Relaxed structures: Pmmn Cu3Al(001) on Pm-3m ScPt3(111)

4 cells of Cu3Al(001) on 3 of ScPt3(111), with [2-10] along [1-21]; the film is strained by +0.9% and −4.5% in the plane and +1.7% along its normal. The learned potential PET-MAD placed the film on the substrate, for up to three pairs of terminations. DFT then relaxed up to 6 Å on each side of the interface, with the rest of the substrate held and the rest of the film rigid, and the same atoms of each slab alone.

The strained slab of Pmmn Cu3Al(001) alone (24 Al and 72 Cu atoms), relaxed in r2SCAN+rVV10:
96
Lattice="0 9.7329 0 -8.4289 -4.8664 0 0 0 25.6" pbc="T T F"
Cu -6.56 -0.598 6.837
Al -4.453 0.619 6.79
Cu -2.346 1.836 6.837
Al -0.239 3.053 6.79
Al -6.561 4.269 6.79
Cu -4.453 5.485 6.837
Al -2.346 6.702 6.79
Cu -0.239 7.918 6.837
Cu -6.56 -3.031 7.508
Cu -4.454 -1.813 7.508
Cu -2.345 -0.598 7.508
Cu -0.239 0.62 7.508
Cu -6.561 1.837 7.508
Cu -4.453 3.052 7.508
Cu -2.347 4.27 7.508
Cu -0.238 5.485 7.508
Cu -7.613 -1.203 9.02
Cu -5.51 0.01 9.02
Cu -3.398 1.23 9.02
Cu -1.295 2.443 9.02
Cu -7.617 3.66 9.02
Cu -5.505 4.88 9.02
Cu -3.403 6.093 9.02
Cu -1.291 7.313 9.02
Cu -7.615 -3.638 9.786
Al -5.508 -2.421 9.828
Cu -3.401 -1.205 9.786
Al -1.293 0.012 9.828
Al -7.615 1.228 9.828
Cu -5.508 2.445 9.786
Al -3.4 3.661 9.828
Cu -1.293 4.878 9.786
Cu -6.562 -0.596 11.274
Al -4.455 0.62 11.264
Cu -2.347 1.837 11.274
Al -0.24 3.053 11.264
Al -6.562 4.27 11.264
Cu -4.454 5.487 11.274
Al -2.347 6.703 11.264
Cu -0.24 7.92 11.274
Cu -6.564 -3.032 12.096
Cu -4.453 -1.81 12.097
Cu -2.349 -0.599 12.096
Cu -0.238 0.623 12.097
Cu -6.56 1.84 12.097
Cu -4.456 3.051 12.096
Cu -2.345 4.273 12.097
Cu -0.242 5.484 12.096
Cu -7.614 -1.202 13.504
Cu -5.51 0.009 13.504
Cu -3.399 1.232 13.504
Cu -1.295 2.443 13.504
Cu -7.617 3.659 13.504
Cu -5.506 4.881 13.504
Cu -3.403 6.092 13.504
Cu -1.292 7.315 13.504
Cu -7.616 -3.639 14.312
Al -5.509 -2.421 14.315
Cu -3.401 -1.206 14.312
Al -1.294 0.012 14.315
Al -7.616 1.229 14.315
Cu -5.509 2.444 14.312
Al -3.402 3.662 14.315
Cu -1.294 4.877 14.312
Cu -6.561 -0.596 15.781
Al -4.453 0.621 15.756
Cu -2.346 1.837 15.781
Al -0.239 3.054 15.756
Al -6.561 4.27 15.756
Cu -4.454 5.487 15.781
Al -2.346 6.704 15.756
Cu -0.239 7.92 15.781
Cu -6.561 -3.03 16.544
Cu -4.452 -1.814 16.543
Cu -2.347 -0.597 16.544
Cu -0.238 0.62 16.543
Cu -6.559 1.836 16.543
Cu -4.454 3.053 16.544
Cu -2.345 4.27 16.543
Cu -0.239 5.486 16.544
Cu -7.613 -1.207 18.056
Cu -5.5 0.012 18.057
Cu -3.399 1.226 18.056
Cu -1.285 2.445 18.057
Cu -7.607 3.662 18.057
Cu -5.506 4.876 18.056
Cu -3.393 6.095 18.057
Cu -1.292 7.309 18.056
Cu -7.611 -3.64 18.73
Cu -3.396 -1.207 18.73
Cu -5.503 2.443 18.73
Cu -1.289 4.876 18.73
Al -5.505 -2.423 18.785
Al -1.29 0.011 18.785
Al -7.612 1.227 18.785
Al -3.397 3.66 18.785

The interface (24 Al, 72 Cu, 54 Pt and 18 Sc atoms), relaxed in r2SCAN+rVV10:
168
Lattice="0 9.7329 0 -8.4289 -4.8664 0 0 0 38.4" pbc="T T F"
Sc -5.623 -3.241 6.506
Pt -7.052 -0.822 6.535
Pt -4.189 -0.824 6.535
Pt -1.433 -0.822 6.535
Sc -2.813 1.626 6.506
Pt -5.622 1.657 6.536
Pt -0.002 1.657 6.536
Pt -6.999 4.043 6.535
Pt -4.242 4.044 6.535
Pt -1.38 4.043 6.535
Pt -2.812 6.524 6.536
Sc -0.004 6.492 6.506
Pt -7.022 -4.05 8.816
Pt -5.62 -1.621 8.815
Sc -2.811 -1.62 8.777
Pt -7.027 0.815 8.815
Pt -4.213 0.816 8.816
Pt -1.408 0.815 8.815
Sc -5.62 3.246 8.777
Pt -2.81 3.245 8.815
Sc -0.001 3.246 8.777
Pt -4.217 5.682 8.815
Pt -1.403 5.683 8.816
Pt -0.001 8.111 8.815
Pt -7.024 -2.433 11.087
Pt -4.215 -2.433 11.087
Sc -5.619 0 11.087
Pt -2.81 0 11.087
Sc 0 0 11.087
Pt -7.024 2.433 11.087
Pt -4.215 2.433 11.087
Pt -1.405 2.433 11.087
Pt -5.619 4.866 11.087
Sc -2.81 4.866 11.087
Pt 0 4.866 11.087
Pt -1.405 7.3 11.087
Sc -5.619 -3.244 13.381
Pt -7.024 -0.811 13.381
Pt -4.215 -0.811 13.381
Pt -1.405 -0.811 13.381
Pt -5.619 1.622 13.381
Sc -2.81 1.622 13.381
Pt 0 1.622 13.381
Pt -7.024 4.055 13.381
Pt -4.215 4.055 13.381
Pt -1.405 4.055 13.381
Pt -2.81 6.489 13.381
Sc 0 6.489 13.381
Pt -5.617 -1.619 15.675
Pt -7.022 0.81 15.671
Pt -4.223 0.81 15.666
Pt -1.411 0.834 15.682
Pt -2.795 3.228 15.676
Sc -0.022 3.232 15.686
Sc -5.614 3.264 15.702
Pt -7.005 5.672 15.66
Pt -4.24 5.679 15.658
Pt -1.403 5.7 15.662
Sc -2.791 8.108 15.702
Pt -0.013 8.087 15.656
Sc -8.404 4.819 17.787
Sc -2.839 4.907 17.785
Pt -7.004 -2.452 17.919
Pt -2.816 0.031 17.945
Pt -7.047 2.45 17.941
Pt -4.183 2.411 17.945
Pt -0.002 4.889 17.917
Pt -4.209 7.271 17.947
Sc -5.606 0.006 17.953
Pt -1.414 2.428 18.31
Pt -5.61 4.876 18.368
Pt -1.391 7.299 18.362
Al -7.794 -1.255 20.04
Cu -5.647 2.405 20.047
Cu -7.74 -3.685 20.076
Cu -5.63 -2.434 20.087
Cu -3.548 -1.226 20.051
Cu -1.41 -0.031 20.066
Cu -7.734 1.206 20.083
Cu -3.545 3.661 20.069
Cu -1.445 4.87 20.069
Al -3.523 1.21 20.298
Cu -7.742 3.63 20.586
Cu -3.541 6.077 20.592
Cu -5.678 -0.034 20.912
Cu -1.408 2.434 20.886
Al -5.64 4.85 20.869
Al -1.429 7.291 20.861
Al -0.358 0.551 22.248
Al -2.507 4.282 22.249
Cu -6.731 -2.995 22.259
Al -4.568 -1.872 22.272
Cu -2.522 -0.57 22.252
Al -6.712 1.843 22.27
Cu -4.562 2.965 22.252
Cu -0.336 5.399 22.255
Cu -6.699 -0.627 23.1
Cu -4.589 0.593 23.084
Cu -2.484 1.809 23.061
Cu -0.378 3.024 23.072
Cu -6.697 4.237 23.075
Cu -4.593 5.462 23.078
Cu -2.486 6.682 23.073
Cu -0.372 7.881 23.075
Cu -7.749 -3.662 24.499
Cu -5.648 -2.457 24.507
Cu -3.531 -1.231 24.507
Cu -1.433 -0.022 24.491
Cu -7.754 1.201 24.504
Cu -5.636 2.425 24.506
Cu -3.537 3.629 24.497
Cu -1.424 4.855 24.494
Cu -5.644 -0.016 25.335
Cu -1.429 2.417 25.335
Cu -7.751 3.634 25.335
Cu -3.537 6.067 25.335
Al -7.75 -1.234 25.357
Al -3.536 1.199 25.357
Al -5.643 4.849 25.357
Al -1.429 7.282 25.357
Cu -6.697 -3.059 26.781
Al -4.589 -1.842 26.761
Cu -2.482 -0.625 26.781
Al -0.375 0.591 26.761
Al -6.697 1.808 26.761
Cu -4.59 3.025 26.781
Al -2.482 4.241 26.761
Cu -0.375 5.458 26.781
Cu -6.693 -0.623 27.581
Cu -4.592 0.589 27.581
Cu -2.479 1.81 27.581
Cu -0.378 3.023 27.581
Cu -6.699 4.239 27.581
Cu -4.586 5.46 27.581
Cu -2.485 6.673 27.581
Cu -0.371 7.893 27.581
Cu -7.753 -3.669 29.029
Cu -5.636 -2.447 29.03
Cu -3.539 -1.236 29.029
Cu -1.421 -0.013 29.03
Cu -7.743 1.203 29.03
Cu -5.646 2.414 29.029
Cu -3.528 3.637 29.03
Cu -1.431 4.847 29.029
Al -7.75 -1.234 29.796
Cu -5.642 -0.018 29.779
Al -3.535 1.199 29.796
Cu -1.427 2.416 29.779
Cu -7.749 3.632 29.779
Al -5.643 4.849 29.796
Cu -3.534 6.065 29.779
Al -1.428 7.283 29.796
Cu -6.693 -3.058 31.318
Cu -2.478 -0.625 31.318
Cu -4.585 3.025 31.318
Cu -0.371 5.458 31.318
Al -4.585 -1.841 31.409
Al -0.371 0.592 31.409
Al -6.693 1.809 31.409
Al -2.478 4.242 31.409
Cu -6.698 -0.628 31.98
Cu -4.58 0.595 31.984
Cu -2.484 1.805 31.98
Cu -0.366 3.029 31.984
Cu -6.687 4.245 31.984
Cu -4.591 5.455 31.98
Cu -2.473 6.678 31.984
Cu -0.377 7.888 31.98

The strained slab of Pmmn Cu3Al(001) alone (24 Al and 72 Cu atoms), relaxed in r2SCAN+rVV10:
96
Lattice="0 9.7329 0 -8.4289 -4.8664 0 0 0 25.6" pbc="T T F"
Cu -7.751 -3.666 6.825
Cu -5.627 -2.442 6.825
Cu -3.537 -1.233 6.825
Cu -1.413 -0.009 6.825
Cu -7.734 1.208 6.825
Cu -5.644 2.417 6.825
Cu -3.52 3.641 6.825
Cu -1.429 4.85 6.825
Al -7.743 -1.229 7.43
Al -3.528 1.204 7.431
Al -5.636 4.854 7.43
Al -1.421 7.287 7.43
Cu -5.636 -0.013 7.485
Cu -1.421 2.421 7.485
Cu -7.743 3.637 7.485
Cu -3.528 6.07 7.485
Cu -6.689 -3.053 9.037
Al -4.581 -1.837 9.007
Cu -2.474 -0.62 9.037
Al -0.367 0.596 9.007
Al -6.688 1.813 9.007
Cu -4.581 3.03 9.037
Al -2.474 4.246 9.007
Cu -0.367 5.463 9.037
Cu -6.688 -0.622 9.812
Cu -4.582 0.599 9.813
Cu -2.474 1.811 9.813
Cu -0.367 3.032 9.812
Cu -6.689 4.248 9.812
Cu -4.581 5.461 9.812
Cu -2.475 6.682 9.812
Cu -0.367 7.894 9.812
Cu -7.742 -3.655 11.25
Cu -5.635 -2.451 11.25
Cu -3.527 -1.222 11.25
Cu -1.421 -0.018 11.25
Cu -7.743 1.199 11.25
Cu -5.635 2.428 11.25
Cu -3.528 3.632 11.25
Cu -1.42 4.861 11.25
Al -7.742 -1.229 12.097
Cu -5.636 -0.011 12.076
Al -3.528 1.205 12.097
Cu -1.421 2.422 12.076
Cu -7.743 3.639 12.076
Al -5.635 4.854 12.097
Cu -3.528 6.072 12.076
Al -1.42 7.287 12.097
Cu -6.689 -3.053 13.522
Al -4.581 -1.836 13.502
Cu -2.474 -0.62 13.522
Al -0.367 0.597 13.502
Al -6.688 1.813 13.502
Cu -4.582 3.03 13.522
Al -2.474 4.247 13.502
Cu -0.367 5.463 13.522
Cu -6.685 -0.618 14.322
Cu -4.584 0.595 14.322
Cu -2.471 1.815 14.322
Cu -0.369 3.028 14.322
Cu -6.691 4.245 14.322
Cu -4.578 5.465 14.322
Cu -2.477 6.678 14.322
Cu -0.363 7.898 14.322
Cu -7.745 -3.663 15.77
Cu -5.627 -2.441 15.771
Cu -3.53 -1.23 15.77
Cu -1.413 -0.008 15.771
Cu -7.735 1.209 15.771
Cu -5.638 2.42 15.77
Cu -3.52 3.642 15.771
Cu -1.423 4.853 15.77
Al -7.742 -1.228 16.536
Cu -5.633 -0.012 16.52
Al -3.527 1.205 16.536
Cu -1.419 2.421 16.52
Cu -7.741 3.638 16.52
Al -5.634 4.855 16.536
Cu -3.526 6.071 16.52
Al -1.42 7.288 16.536
Cu -6.684 -3.053 18.059
Cu -2.47 -0.62 18.059
Cu -4.577 3.03 18.059
Cu -0.363 5.463 18.059
Al -4.577 -1.836 18.15
Al -0.363 0.598 18.15
Al -6.684 1.814 18.15
Al -2.47 4.247 18.15
Cu -6.69 -0.623 18.721
Cu -4.572 0.601 18.725
Cu -2.476 1.81 18.721
Cu -0.357 3.034 18.725
Cu -6.679 4.251 18.725
Cu -4.583 5.46 18.721
Cu -2.465 6.684 18.725
Cu -0.368 7.893 18.721
